Relaxed structures from a DFT study of these cases:
- tetrakis(dimethylamido)hafnium adsorbed on a full inhibitor layer of (dimethylamino)trimethylsilane (bound by SiMe3(NMe2) → SiC3H9* + C2H6N*; 1.3 per nm²) on bare C54-TiSi2(001)
- the reaction Hf(NMe2)4 → C8H23HfN4* + H* (by C-H scission; Hf(NMe2)4 = tetrakis(dimethylamido)hafnium) at a full inhibitor layer of (dimethylamino)trimethylsilane (bound by SiMe3(NMe2) → SiC3H9* + C2H6N*; 1.3 per nm²) on bare C54-TiSi2(001)
- the reaction Si-[C3H9Si]* + Hf(NMe2)4 → Si-Hf(NMe2)3* + [C3H9Si]NMe2* (Hf(NMe2)4 = tetrakis(dimethylamido)hafnium) at a full inhibitor layer of (dimethylamino)trimethylsilane (bound by SiMe3(NMe2) → SiC3H9* + C2H6N*; 1.3 per nm²) on bare C54-TiSi2(001)
- tetrakis(dimethylamido)hafnium adsorbed on a full inhibitor layer of (dimethylamino)trimethylsilane (bound by SiMe3(NMe2) → SiC3H9* + C2H6N*; 1.3 per nm²), less one molecule per cell, on bare C54-TiSi2(001)
- the reaction Hf(NMe2)4 → Hf(NMe2)3* + NMe2* (Hf(NMe2)4 = tetrakis(dimethylamido)hafnium) at a full inhibitor layer of (dimethylamino)trimethylsilane (bound by SiMe3(NMe2) → SiC3H9* + C2H6N*; 1.3 per nm²), less one molecule per cell, on bare C54-TiSi2(001)

They can include metastable forms and reference structures, such as a clean host or a free molecule. Learned potentials proposed many of the starting structures, and made any amorphous part.

A slab (C10H30N2Si66Ti32), relaxed in r2SCAN+rVV10 with the first 48 atoms held:
140
Lattice="12.5473 0 0 -1.763 12.492 0 0 0 25" pbc="T T F"
Si 4.962 0.254 6
Ti 2.242 0.781 6
Si 12.07 1.307 6
Si 9.447 1.816 6
Ti 6.727 2.342 6
Si 4.008 2.869 6
Si 1.384 3.377 6
Ti 11.212 3.904 6
Si 8.493 4.43 6
Si 5.869 4.939 6
Ti 3.15 5.465 6
Si 0.43 5.992 6
Si 10.354 6.5 6
Ti 7.634 7.027 6
Si 4.915 7.553 6
Si 2.292 8.062 6
Ti -0.428 8.588 6
Si 9.4 9.115 6
Si 6.776 9.623 6
Ti 4.057 10.15 6
Si 1.338 10.676 6
Si -1.286 11.184 6
Ti 8.542 11.711 6
Si 5.822 12.238 6
Ti 0 0 8.127
Si 9.828 0.527 8.127
Si 7.204 1.035 8.127
Ti 4.485 1.562 8.127
Si 1.765 2.088 8.127
Si 11.689 2.596 8.127
Ti 8.97 3.123 8.127
Si 6.25 3.65 8.127
Si 3.627 4.158 8.127
Ti 0.907 4.684 8.127
Si 10.735 5.211 8.127
Si 8.112 5.719 8.127
Ti 5.392 6.246 8.127
Si 2.673 6.773 8.127
Si 0.049 7.281 8.127
Ti 9.877 7.808 8.127
Si 7.158 8.334 8.127
Si 4.534 8.842 8.127
Ti 1.815 9.369 8.127
Si -0.905 9.896 8.127
Si 9.019 10.404 8.127
Ti 6.299 10.931 8.127
Si 3.58 11.457 8.127
Si 0.956 11.965 8.127
Ti 6.262 0.009 10.238
Ti 2.701 3.122 10.221
Ti -0.877 6.219 10.217
Si 0.952 8.252 10.23
Si 7.183 12.047 10.228
Si 3.547 0.546 10.297
Si 0.924 1.055 10.265
Si 8.022 2.09 10.274
Si 5.428 2.547 10.295
Si -0.022 3.672 10.277
Si 9.902 4.142 10.26
Ti 7.169 4.7 10.301
Si 4.465 5.19 10.282
Si 1.866 5.678 10.317
Si 8.95 6.768 10.252
Si 6.323 7.278 10.286
Si 10.819 8.819 10.288
Si 5.357 9.958 10.266
Si 2.7 10.423 10.262
Si 9.852 11.461 10.282
Ti 10.773 1.572 10.385
Ti 3.631 7.786 10.367
Ti 8.088 9.351 10.395
Ti 0.012 10.959 10.384
Si 0.452 9.361 12.247
Si 7.734 3.338 12.343
Ti 9.396 5.461 12.34
Si 11.154 7.435 12.313
Ti 5.809 8.658 12.311
Si 3.066 9.262 12.33
Si 7.581 10.936 12.253
Si 11.47 0.106 12.4
Si 5.729 1.172 12.446
Si 3.155 1.897 12.356
Ti 0.497 2.391 12.373
Ti 5.006 3.856 12.389
Si 2.33 4.344 12.421
Si -0.473 4.939 12.392
Si 4.912 11.241 12.421
Ti 8.446 0.798 12.452
Si 6.653 6.146 12.459
Ti 1.361 6.973 12.477
Ti 10.256 10.077 12.45
Ti 2.167 11.665 12.491
Si 10.335 2.985 12.556
Si 4.099 6.392 12.571
Si 8.631 7.917 12.608
Si -0.32 12.476 12.626
N 9.136 8.897 14.177
N 0.581 11.921 14.206
H 7.241 9.869 14.348
H -0.444 10.064 14.348
H 0.982 6.238 14.597
H 9.262 0.183 14.698
H 3.173 1.325 14.72
H 10.869 7.768 14.707
H 7.959 1.429 14.757
Si 3.503 6.797 14.834
H 1.256 8.004 14.829
Si 10.244 2.511 14.864
C 8.055 9.49 14.977
C -0.029 10.846 14.993
C 8.954 1.144 15.14
C 1.62 7.002 15.086
C 2.792 0.424 15.2
C 9.998 8.23 15.172
H 4.017 9.23 15.233
H 12.153 0.971 15.343
H 3.482 4.373 15.441
H 8.698 4.415 15.354
H 0.124 2.661 15.457
H 10.395 4.873 15.599
H 5.394 8.193 15.633
H 8.423 10.336 15.57
H 0.711 10.366 15.645
H -0.839 11.24 15.624
C 11.855 1.965 15.686
C 9.663 4.072 15.744
H 5.086 5.085 15.688
H 9.444 7.45 15.71
C 4.304 8.278 15.686
H 7.635 8.745 15.665
C 4.011 5.261 15.797
H 1.833 12.487 15.808
H 1.969 0.71 15.866
H 10.346 8.965 15.907
H 1.397 6.859 16.149
H 8.789 0.932 16.202
H 4.033 8.309 16.747
H 11.754 1.934 16.776
H 9.55 3.909 16.821
H 3.797 5.386 16.863

A slab (C18H54HfN6Si66Ti32), relaxed in r2SCAN+rVV10 with the first 48 atoms held:
177
Lattice="12.5473 0 0 -1.763 12.492 0 0 0 30" pbc="T T F"
Si 4.962 0.254 6
Ti 2.242 0.781 6
Si 12.07 1.307 6
Si 9.447 1.816 6
Ti 6.727 2.342 6
Si 4.008 2.869 6
Si 1.384 3.377 6
Ti 11.212 3.904 6
Si 8.493 4.43 6
Si 5.869 4.939 6
Ti 3.15 5.465 6
Si 0.43 5.992 6
Si 10.354 6.5 6
Ti 7.634 7.027 6
Si 4.915 7.553 6
Si 2.292 8.062 6
Ti -0.428 8.588 6
Si 9.4 9.115 6
Si 6.776 9.623 6
Ti 4.057 10.15 6
Si 1.338 10.676 6
Si -1.286 11.184 6
Ti 8.542 11.711 6
Si 5.822 12.238 6
Ti 0 0 8.127
Si 9.828 0.527 8.127
Si 7.204 1.035 8.127
Ti 4.485 1.562 8.127
Si 1.765 2.088 8.127
Si 11.689 2.596 8.127
Ti 8.97 3.123 8.127
Si 6.25 3.65 8.127
Si 3.627 4.158 8.127
Ti 0.907 4.684 8.127
Si 10.735 5.211 8.127
Si 8.112 5.719 8.127
Ti 5.392 6.246 8.127
Si 2.673 6.773 8.127
Si 0.049 7.281 8.127
Ti 9.877 7.808 8.127
Si 7.158 8.334 8.127
Si 4.534 8.842 8.127
Ti 1.815 9.369 8.127
Si -0.905 9.896 8.127
Si 9.019 10.404 8.127
Ti 6.299 10.931 8.127
Si 3.58 11.457 8.127
Si 0.956 11.965 8.127
Si 8.013 2.111 10.235
Ti 2.688 3.135 10.246
Si 9.885 4.17 10.249
Ti -0.872 6.217 10.201
Si 0.936 8.268 10.198
Si 7.21 11.99 10.225
Si 3.557 0.559 10.302
Si 0.926 1.048 10.261
Si 5.382 2.63 10.34
Si -0.052 3.663 10.274
Ti 7.181 4.692 10.295
Si 1.876 5.664 10.288
Si 8.933 6.777 10.277
Si 6.341 7.257 10.261
Ti 3.603 7.808 10.291
Si 10.844 8.826 10.251
Si 5.399 9.878 10.283
Si 2.746 10.403 10.276
Si 9.885 11.447 10.264
Ti 4.516 12.483 10.271
Ti 10.757 1.566 10.38
Si 4.472 5.172 10.379
Ti 8.129 9.362 10.387
Ti 0.035 10.961 10.372
Si 0.518 9.385 12.236
Ti 8.464 0.794 12.341
Si 7.702 3.279 12.288
Ti 9.374 5.505 12.33
Ti 1.41 7.014 12.348
Si 11.176 7.471 12.258
Ti 6.042 8.524 12.345
Si 7.569 10.909 12.307
Si 11.384 0.047 12.377
Si 5.745 1.306 12.377
Si 3.119 1.849 12.367
Ti 0.356 2.301 12.382
Si -0.481 4.935 12.382
Si 4.427 6.538 12.391
Si 3.105 9.231 12.363
Ti 10.381 10.092 12.421
Si 5 11.088 12.408
Si 10.229 3.014 12.536
Si 1.989 4.208 12.46
Ti 2.224 11.692 12.485
Si -0.339 12.417 12.596
Ti 4.926 3.873 12.664
Si 8.778 8.04 12.747
Si 2.867 5.69 13.955
N 0.605 11.902 14.187
N 9.593 9.162 14.254
H -0.257 9.969 14.359
H 5.057 8.324 14.493
H 6.864 8.258 14.528
H 7.915 10.436 14.588
H 2.88 1.397 14.694
H 0.638 2.57 14.73
H 7.326 5.276 14.682
H 11.161 7.769 14.656
Si 10.616 2.6 14.83
H 7.676 3.537 14.792
N 5.622 4.031 14.9
H 5.987 1.939 14.983
C 0.069 10.802 14.986
H 9.689 0.294 15.083
C 5.938 8.275 15.15
C 8.759 9.999 15.128
C 2.794 0.418 15.166
H -0.033 0.99 15.215
C 7.029 4.342 15.164
C 10.398 8.349 15.178
H 8.409 1.494 15.33
C -0.169 2.069 15.299
H 4.35 2.428 15.411
H 11.134 4.923 15.443
C 9.463 1.269 15.526
C 5.395 2.707 15.498
H 9.351 10.823 15.544
H 3.77 0.149 15.591
H 9.395 4.69 15.552
H 1.967 8.262 15.59
H -0.792 11.141 15.581
H 9.769 7.646 15.74
H 3.623 8.831 15.706
H 5.974 9.207 15.733
H 0.829 10.416 15.672
C 10.358 4.222 15.752
H 0.352 6.477 15.931
H 10.899 8.998 15.907
H 2.073 0.501 15.989
Hf 4.501 5.608 15.97
N 5.873 7.102 15.986
H 8.357 9.418 15.966
H 7.231 4.416 16.248
H 0.024 2.358 16.341
C 2.743 8.573 16.291
H 7.943 6.932 16.396
H 2.633 3.64 16.526
H 9.573 1.166 16.612
H 5.677 2.694 16.56
H 0.847 4.992 16.723
H 10.444 4.073 16.835
H 2.417 9.481 16.814
C 0.468 5.998 16.908
C 6.981 7.055 16.914
N 3.045 7.484 17.244
H -0.528 5.904 17.348
C 3.124 3.53 17.505
H 7.045 7.971 17.521
H 3.486 2.494 17.567
H 6.878 6.214 17.608
H 0.13 9.05 17.597
N 4.205 4.488 17.65
H 4.835 8.477 17.746
Si 1.512 7.012 18.051
H 2.345 3.659 18.271
C 3.998 7.997 18.25
C 0.539 8.558 18.481
H 5.459 3.228 18.797
C 4.997 4.228 18.827
H 5.8 4.962 18.932
H 4.381 7.177 18.859
H 3.534 8.739 18.916
H 1.126 9.295 19.035
H -0.305 8.273 19.116
H 2.66 5.377 19.541
H 4.397 4.267 19.749
C 1.895 6.141 19.656
H 0.988 5.66 20.033
H 2.231 6.848 20.418

A slab (C10H30N2Si66Ti32), relaxed in r2SCAN+rVV10 with the first 48 atoms held:
140
Lattice="12.5473 0 0 -1.763 12.492 0 0 0 25" pbc="T T F"
Si 4.962 0.254 6
Ti 2.242 0.781 6
Si 12.07 1.307 6
Si 9.447 1.816 6
Ti 6.727 2.342 6
Si 4.008 2.869 6
Si 1.384 3.377 6
Ti 11.212 3.904 6
Si 8.493 4.43 6
Si 5.869 4.939 6
Ti 3.15 5.465 6
Si 0.43 5.992 6
Si 10.354 6.5 6
Ti 7.634 7.027 6
Si 4.915 7.553 6
Si 2.292 8.062 6
Ti -0.428 8.588 6
Si 9.4 9.115 6
Si 6.776 9.623 6
Ti 4.057 10.15 6
Si 1.338 10.676 6
Si -1.286 11.184 6
Ti 8.542 11.711 6
Si 5.822 12.238 6
Ti 0 0 8.127
Si 9.828 0.527 8.127
Si 7.204 1.035 8.127
Ti 4.485 1.562 8.127
Si 1.765 2.088 8.127
Si 11.689 2.596 8.127
Ti 8.97 3.123 8.127
Si 6.25 3.65 8.127
Si 3.627 4.158 8.127
Ti 0.907 4.684 8.127
Si 10.735 5.211 8.127
Si 8.112 5.719 8.127
Ti 5.392 6.246 8.127
Si 2.673 6.773 8.127
Si 0.049 7.281 8.127
Ti 9.877 7.808 8.127
Si 7.158 8.334 8.127
Si 4.534 8.842 8.127
Ti 1.815 9.369 8.127
Si -0.905 9.896 8.127
Si 9.019 10.404 8.127
Ti 6.299 10.931 8.127
Si 3.58 11.457 8.127
Si 0.956 11.965 8.127
Ti 11.667 6.22 10.215
Si 0.929 8.25 10.219
Si 7.19 12.022 10.224
Si 3.583 0.515 10.273
Si 0.936 1.025 10.253
Si 8.031 2.125 10.279
Si 5.398 2.589 10.266
Ti 2.702 3.135 10.256
Si -0.052 3.675 10.277
Si 9.881 4.168 10.259
Ti 7.165 4.694 10.286
Si 1.87 5.682 10.281
Si 8.931 6.764 10.285
Si 6.342 7.254 10.261
Ti 3.586 7.819 10.251
Si 10.851 8.814 10.27
Si 5.391 9.88 10.26
Si 2.752 10.378 10.292
Si 9.892 11.438 10.27
Ti 4.519 12.477 10.283
Ti 10.777 1.564 10.379
Si 4.483 5.267 10.365
Ti 8.128 9.364 10.381
Ti 0.047 10.933 10.389
Si 3.128 1.768 12.293
Ti 0.395 2.292 12.335
Si 7.673 3.345 12.341
Si 11.167 7.469 12.291
Ti 6.073 8.58 12.317
Si 0.554 9.356 12.261
Si 7.65 10.957 12.267
Si 11.443 0.062 12.381
Ti 8.442 0.799 12.407
Si 5.73 1.354 12.371
Ti 4.904 3.827 12.384
Si -0.48 4.947 12.42
Ti 9.381 5.498 12.356
Si 4.348 6.757 12.43
Ti 1.481 6.97 12.392
Si 3.204 9.189 12.399
Ti 10.346 10.088 12.448
Si 5.035 11.064 12.386
Si 10.257 2.999 12.524
Si 1.933 4.272 12.456
Ti 2.235 11.675 12.489
Si -0.328 12.394 12.629
Si 8.738 8.011 12.765
Si 3.348 5.333 13.918
N 9.434 9.127 14.241
N 0.635 11.934 14.204
H -0.188 9.983 14.416
H 7.631 10.248 14.459
H 9.172 0.2 14.625
H 2.976 1.444 14.674
H 11.085 7.864 14.717
Si 10.26 2.478 14.82
H 7.942 1.493 14.855
C 0.133 10.829 15.029
C 8.945 1.148 15.143
H 0.218 2.375 15.094
C 8.407 9.776 15.068
C 2.763 0.497 15.171
H 0.801 7.568 15.166
C 10.253 8.371 15.205
H 12.029 0.78 15.314
H 8.788 4.395 15.439
C 11.901 1.846 15.517
H 2.292 8.445 15.521
H 10.497 4.829 15.596
H -0.726 11.16 15.631
H 3.659 0.196 15.725
H 9.647 7.612 15.718
H 7.915 9.042 15.721
H 0.91 10.464 15.706
H 8.855 10.555 15.696
C 9.768 4.031 15.764
H 1.952 0.661 15.89
C 1.638 7.644 15.871
H 0.543 4.617 15.997
Si 2.575 6.023 16.012
H 10.659 9.051 15.962
H 8.877 0.873 16.2
H 11.952 2.001 16.601
H 1.891 3.728 16.709
C 1.409 4.706 16.657
H 9.715 3.845 16.842
H 4.722 7.003 16.783
H 1.217 7.937 16.839
C 4.025 6.26 17.176
H 4.575 5.327 17.312
H 1.049 4.964 17.658
H 3.681 6.601 18.157

A slab (C13H39HfN5Si65Ti32), relaxed in r2SCAN+rVV10 with the first 48 atoms held:
155
Lattice="12.5473 0 0 -1.763 12.492 0 0 0 25" pbc="T T F"
Si 4.962 0.254 6
Ti 2.242 0.781 6
Si 12.07 1.307 6
Si 9.447 1.816 6
Ti 6.727 2.342 6
Si 4.008 2.869 6
Si 1.384 3.377 6
Ti 11.212 3.904 6
Si 8.493 4.43 6
Si 5.869 4.939 6
Ti 3.15 5.465 6
Si 0.43 5.992 6
Si 10.354 6.5 6
Ti 7.634 7.027 6
Si 4.915 7.553 6
Si 2.292 8.062 6
Ti -0.428 8.588 6
Si 9.4 9.115 6
Si 6.776 9.623 6
Ti 4.057 10.15 6
Si 1.338 10.676 6
Si -1.286 11.184 6
Ti 8.542 11.711 6
Si 5.822 12.238 6
Ti 0 0 8.127
Si 9.828 0.527 8.127
Si 7.204 1.035 8.127
Ti 4.485 1.562 8.127
Si 1.765 2.088 8.127
Si 11.689 2.596 8.127
Ti 8.97 3.123 8.127
Si 6.25 3.65 8.127
Si 3.627 4.158 8.127
Ti 0.907 4.684 8.127
Si 10.735 5.211 8.127
Si 8.112 5.719 8.127
Ti 5.392 6.246 8.127
Si 2.673 6.773 8.127
Si 0.049 7.281 8.127
Ti 9.877 7.808 8.127
Si 7.158 8.334 8.127
Si 4.534 8.842 8.127
Ti 1.815 9.369 8.127
Si -0.905 9.896 8.127
Si 9.019 10.404 8.127
Ti 6.299 10.931 8.127
Si 3.58 11.457 8.127
Si 0.956 11.965 8.127
Ti 7.188 4.678 10.242
Ti 11.65 6.241 10.2
Ti 3.602 7.805 10.224
Si 3.577 0.533 10.269
Si 0.913 1.056 10.253
Si 7.993 2.122 10.282
Si 5.38 2.625 10.28
Ti 2.673 3.136 10.25
Si -0.033 3.685 10.276
Si 9.889 4.196 10.261
Si 4.484 5.159 10.265
Si 1.831 5.741 10.304
Si 8.908 6.827 10.26
Si 6.313 7.306 10.34
Si 0.912 8.271 10.29
Si 10.849 8.821 10.275
Si 5.302 9.811 10.26
Si 2.768 10.38 10.315
Ti 0.05 10.916 10.302
Si 9.856 11.435 10.291
Si 7.274 11.982 10.268
Ti 10.74 1.6 10.365
Ti 8.096 9.368 10.416
Ti 4.54 12.449 10.394
Si 3.949 6.435 12.221
Si 6.398 10.757 12.165
Si 3.103 1.746 12.328
Ti 9.413 5.553 12.35
Si 11.28 7.489 12.312
Si 11.158 0.066 12.35
Ti 8.475 0.826 12.407
Si 5.783 1.567 12.415
Ti 0.444 2.375 12.386
Si 7.767 3.41 12.375
Si 2.121 4.423 12.358
Si -0.494 4.969 12.37
Si 6.709 5.943 12.363
Si 3.105 9.126 12.396
Si 0.571 9.458 12.378
Ti 2.141 11.684 12.401
Si -0.569 12.384 12.361
Si 10.309 3.014 12.543
Ti 10.507 10.165 12.47
Ti 4.836 3.972 12.585
Ti 1.414 6.965 12.639
Si 8.837 8.146 12.655
Ti 5.607 8.302 12.709
Si 4.553 11.909 13.139
N 9.48 9.184 14.181
H 7.902 10.59 14.219
H 0.513 2.686 14.795
N 4.629 4.25 14.849
N 1.8 6.805 14.821
H 10.9 7.724 14.766
Si 10.517 2.608 14.855
H 6.754 4.261 14.885
Hf 3.97 6.353 14.943
N 5.482 7.94 14.854
C 8.627 10.142 14.896
H 2.598 3.656 15.047
H 9.516 0.315 15.093
H 3.746 2.33 15.102
H 0.964 4.868 15.051
H 0.568 8.517 15.122
H -0.074 1.054 15.18
H 6.021 2.695 15.215
H 7.579 7.641 15.17
C 10.279 8.504 15.209
H 2.287 8.855 15.177
H 4.248 9.638 15.17
H 5.958 10.003 15.151
H 8.285 1.578 15.274
C -0.262 2.118 15.342
H 10.673 5.058 15.319
H 9.24 10.946 15.322
C 3.582 3.368 15.415
C 5.92 3.773 15.389
H 6.608 6.213 15.354
C 9.32 1.305 15.513
H 9.018 4.469 15.521
C 6.612 7.293 15.541
C 1.53 8.116 15.453
C 5.225 9.257 15.468
C 0.967 5.833 15.552
H -0.071 6.18 15.593
C 10.071 4.231 15.705
H 10.93 9.221 15.72
H 8.1 9.653 15.724
H 9.629 8.039 15.963
H -0.062 2.34 16.397
H 3.571 3.39 16.51
H 6.016 3.945 16.468
H 1.497 8.015 16.541
H 9.381 1.214 16.604
H 1.33 5.713 16.584
H 6.548 7.451 16.624
H 5.272 9.188 16.558
H 10.218 4.179 16.789
N 3.929 6.578 17.029
H 3.353 8.611 17.252
H 4.604 4.616 17.455
C 3.623 7.742 17.844
C 4.338 5.539 17.957
H 2.79 7.534 18.535
H 4.485 8.021 18.472
H 5.212 5.855 18.551
H 3.536 5.304 18.675

A slab (C13H39HfN5Si65Ti32), relaxed in r2SCAN+rVV10 with the first 48 atoms held:
155
Lattice="12.5473 0 0 -1.763 12.492 0 0 0 25" pbc="T T F"
Si 4.962 0.254 6
Ti 2.242 0.781 6
Si 12.07 1.307 6
Si 9.447 1.816 6
Ti 6.727 2.342 6
Si 4.008 2.869 6
Si 1.384 3.377 6
Ti 11.212 3.904 6
Si 8.493 4.43 6
Si 5.869 4.939 6
Ti 3.15 5.465 6
Si 0.43 5.992 6
Si 10.354 6.5 6
Ti 7.634 7.027 6
Si 4.915 7.553 6
Si 2.292 8.062 6
Ti -0.428 8.588 6
Si 9.4 9.115 6
Si 6.776 9.623 6
Ti 4.057 10.15 6
Si 1.338 10.676 6
Si -1.286 11.184 6
Ti 8.542 11.711 6
Si 5.822 12.238 6
Ti 0 0 8.127
Si 9.828 0.527 8.127
Si 7.204 1.035 8.127
Ti 4.485 1.562 8.127
Si 1.765 2.088 8.127
Si 11.689 2.596 8.127
Ti 8.97 3.123 8.127
Si 6.25 3.65 8.127
Si 3.627 4.158 8.127
Ti 0.907 4.684 8.127
Si 10.735 5.211 8.127
Si 8.112 5.719 8.127
Ti 5.392 6.246 8.127
Si 2.673 6.773 8.127
Si 0.049 7.281 8.127
Ti 9.877 7.808 8.127
Si 7.158 8.334 8.127
Si 4.534 8.842 8.127
Ti 1.815 9.369 8.127
Si -0.905 9.896 8.127
Si 9.019 10.404 8.127
Ti 6.299 10.931 8.127
Si 3.58 11.457 8.127
Si 0.956 11.965 8.127
Ti 2.676 3.138 10.249
Ti 7.191 4.678 10.246
Ti 11.654 6.24 10.201
Ti 3.599 7.802 10.22
Si 3.575 0.539 10.268
Si 0.913 1.059 10.257
Si 7.994 2.122 10.283
Si 5.386 2.621 10.277
Si -0.031 3.673 10.278
Si 9.892 4.192 10.26
Si 4.49 5.151 10.258
Si 1.837 5.732 10.318
Si 8.908 6.828 10.258
Si 6.306 7.31 10.345
Si 0.911 8.28 10.296
Si 10.848 8.824 10.271
Si 5.3 9.806 10.263
Si 2.767 10.388 10.306
Ti 0.05 10.917 10.303
Si 9.852 11.436 10.29
Si 7.27 11.977 10.268
Ti 10.739 1.597 10.362
Ti 8.094 9.367 10.412
Ti 4.545 12.444 10.392
Si 3.95 6.42 12.209
Si 6.398 10.737 12.172
Si 11.16 0.072 12.348
Si 3.096 1.761 12.326
Ti 9.422 5.551 12.345
Si 11.275 7.502 12.302
Ti 8.472 0.817 12.395
Si 5.776 1.546 12.413
Ti 0.444 2.369 12.409
Si 7.759 3.404 12.385
Si 2.136 4.407 12.394
Si -0.483 4.95 12.351
Si 6.723 5.949 12.365
Si 3.097 9.138 12.371
Si 0.564 9.469 12.395
Ti 2.15 11.693 12.399
Si -0.555 12.376 12.357
Si 10.282 2.991 12.541
Ti 10.497 10.166 12.468
Ti 4.86 3.954 12.58
Ti 1.409 6.976 12.629
Si 8.836 8.142 12.643
Ti 5.574 8.285 12.747
Si 4.565 11.898 13.149
N 9.46 9.185 14.167
H 7.856 10.57 14.206
H 0.568 2.75 14.715
N 4.689 4.189 14.781
N 1.806 6.835 14.84
H 10.904 7.756 14.754
H 4.319 9.683 14.82
Si 10.56 2.604 14.851
Hf 3.943 6.272 14.917
H 7.478 7.218 14.874
N 5.441 7.885 14.904
C 8.596 10.138 14.876
H 6.765 4.595 14.988
H 0.024 1.105 15.133
H 4.036 2.184 15.07
H 2.743 3.377 15.096
H 0.923 4.924 15.149
H 2.397 8.862 15.102
H 9.645 0.288 15.19
H 10.587 5.081 15.244
H -0.211 6.267 15.168
C 10.254 8.509 15.199
C -0.186 2.167 15.281
H 6.307 2.924 15.313
H 9.202 10.952 15.292
H 8.389 1.517 15.401
C 3.778 3.198 15.395
C 5.995 3.969 15.437
H 0.691 8.566 15.381
C 0.795 5.96 15.466
C 1.692 8.143 15.52
C 5.016 9.179 15.491
C 9.441 1.281 15.597
H 9.013 4.37 15.625
C 6.659 7.365 15.581
H 5.873 9.845 15.62
C 10.094 4.22 15.704
H 10.881 9.235 15.732
H 8.085 9.648 15.711
H 9.602 8.016 15.933
H 6.476 6.409 16.079
H 0.036 2.408 16.327
H 6.991 8.056 16.358
H 3.855 3.229 16.486
H 5.927 4.185 16.513
H 4.519 9.06 16.459
H 0.845 6.017 16.558
H 1.883 8.036 16.596
H 9.561 1.226 16.685
H 10.354 4.209 16.768
H 2.51 4.799 16.981
N 4 6.316 17.01
C 3.089 5.4 17.68
H 5.414 7.75 17.665
C 4.693 7.041 18.055
H 3.635 4.703 18.335
H 2.372 5.942 18.318
H 5.236 6.35 18.72
H 3.986 7.598 18.69

A slab (C13H39HfN5Si65Ti32), relaxed in r2SCAN+rVV10 with the first 48 atoms held:
155
Lattice="12.5473 0 0 -1.763 12.492 0 0 0 25" pbc="T T F"
Si 4.962 0.254 6
Ti 2.242 0.781 6
Si 12.07 1.307 6
Si 9.447 1.816 6
Ti 6.727 2.342 6
Si 4.008 2.869 6
Si 1.384 3.377 6
Ti 11.212 3.904 6
Si 8.493 4.43 6
Si 5.869 4.939 6
Ti 3.15 5.465 6
Si 0.43 5.992 6
Si 10.354 6.5 6
Ti 7.634 7.027 6
Si 4.915 7.553 6
Si 2.292 8.062 6
Ti -0.428 8.588 6
Si 9.4 9.115 6
Si 6.776 9.623 6
Ti 4.057 10.15 6
Si 1.338 10.676 6
Si -1.286 11.184 6
Ti 8.542 11.711 6
Si 5.822 12.238 6
Ti 0 0 8.127
Si 9.828 0.527 8.127
Si 7.204 1.035 8.127
Ti 4.485 1.562 8.127
Si 1.765 2.088 8.127
Si 11.689 2.596 8.127
Ti 8.97 3.123 8.127
Si 6.25 3.65 8.127
Si 3.627 4.158 8.127
Ti 0.907 4.684 8.127
Si 10.735 5.211 8.127
Si 8.112 5.719 8.127
Ti 5.392 6.246 8.127
Si 2.673 6.773 8.127
Si 0.049 7.281 8.127
Ti 9.877 7.808 8.127
Si 7.158 8.334 8.127
Si 4.534 8.842 8.127
Ti 1.815 9.369 8.127
Si -0.905 9.896 8.127
Si 9.019 10.404 8.127
Ti 6.299 10.931 8.127
Si 3.58 11.457 8.127
Si 0.956 11.965 8.127
Si 8.038 2.086 10.25
Ti -0.879 6.235 10.217
Si 5.388 9.896 10.219
Si 7.212 11.988 10.213
Ti 6.274 0.006 10.285
Si 0.912 1.065 10.254
Ti 10.765 1.564 10.318
Si 5.405 2.62 10.334
Ti 2.701 3.12 10.302
Si -0.018 3.669 10.317
Si 9.923 4.127 10.257
Ti 7.207 4.674 10.327
Si 4.474 5.185 10.296
Si 1.848 5.709 10.25
Si 8.973 6.746 10.257
Si 6.309 7.279 10.25
Ti 3.611 7.808 10.281
Si 0.899 8.331 10.272
Si 10.835 8.821 10.295
Si 2.723 10.435 10.303
Ti 0.031 10.934 10.294
Si 9.881 11.446 10.271
Si 3.561 0.547 10.374
Ti 8.118 9.331 10.384
Si 11.26 0.136 12.35
Si 2.149 4.53 12.324
Ti 9.463 5.434 12.341
Si 11.232 7.448 12.343
Ti 5.802 8.592 12.334
Si 7.507 10.848 12.257
Si 4.912 11.01 12.276
Si -0.466 12.383 12.311
Ti 8.472 0.742 12.365
Si 5.793 1.349 12.406
Si 7.77 3.232 12.359
Si -0.452 5.039 12.424
Si 6.784 6.211 12.371
Si 4.136 6.438 12.363
Ti 1.393 7.015 12.391
Si 3.042 9.158 12.378
Si 0.442 9.473 12.393
Si 3.125 1.869 12.54
Ti 0.398 2.339 12.471
Si 10.279 2.802 12.521
Ti 10.276 10.133 12.469
Ti 4.92 3.905 12.594
Si 8.742 7.929 12.588
Ti 2.259 11.747 12.64
N 9.102 8.893 14.181
H 7.134 9.712 14.316
H 5.571 12.318 14.25
H 1.284 2.386 14.407
H 8.471 1.188 14.648
Si 11.138 2.363 14.741
N 4.949 3.865 14.745
H 10.951 7.976 14.716
N 2.111 11.936 14.76
H 1.88 0.135 14.968
C 7.697 0.483 15.05
Hf 4.703 1.608 15.024
C 0.438 2.77 15.022
H 7.06 3.827 14.957
C 7.93 9.316 14.959
H 0.591 3.844 15.13
H 2.891 4.288 15.051
H 6.331 5.434 15.127
H 3.942 5.702 15.12
H 0.294 10.872 15.106
H 3.971 10.946 15.078
C 10.026 8.322 15.177
H 8.605 12.464 15.159
C 6.198 4.366 15.348
H 10.659 4.724 15.324
H 2.549 9.91 15.25
C 3.87 4.638 15.382
C 2.943 10.919 15.438
C 0.766 11.837 15.35
H 7.524 8.47 15.533
H 9.228 3.73 15.623
C 10.94 0.728 15.694
N 6.617 1.185 15.678
C 10.316 3.761 15.714
H 9.568 7.473 15.704
H 8.192 10.115 15.661
H 6.472 12.329 15.757
H 11.933 0.307 15.874
H 10.276 9.089 15.918
H 0.625 2.287 15.982
H 6.175 4.253 16.44
H 0.814 11.929 16.442
H 3.935 4.552 16.473
H 2.95 11.075 16.522
H 10.46 0.902 16.662
H 7.964 2.409 16.763
H 2.36 3.126 16.797
H 10.576 3.708 16.776
C 7.115 1.736 16.936
N 3.903 1.691 16.952
H 6.343 2.298 17.456
C 2.771 2.409 17.5
H 7.469 0.935 17.603
H 5.226 0.199 17.656
H 1.961 1.718 17.789
C 4.366 0.778 17.985
H 3.576 0.073 18.287
H 3.054 2.957 18.413
H 4.657 1.33 18.893
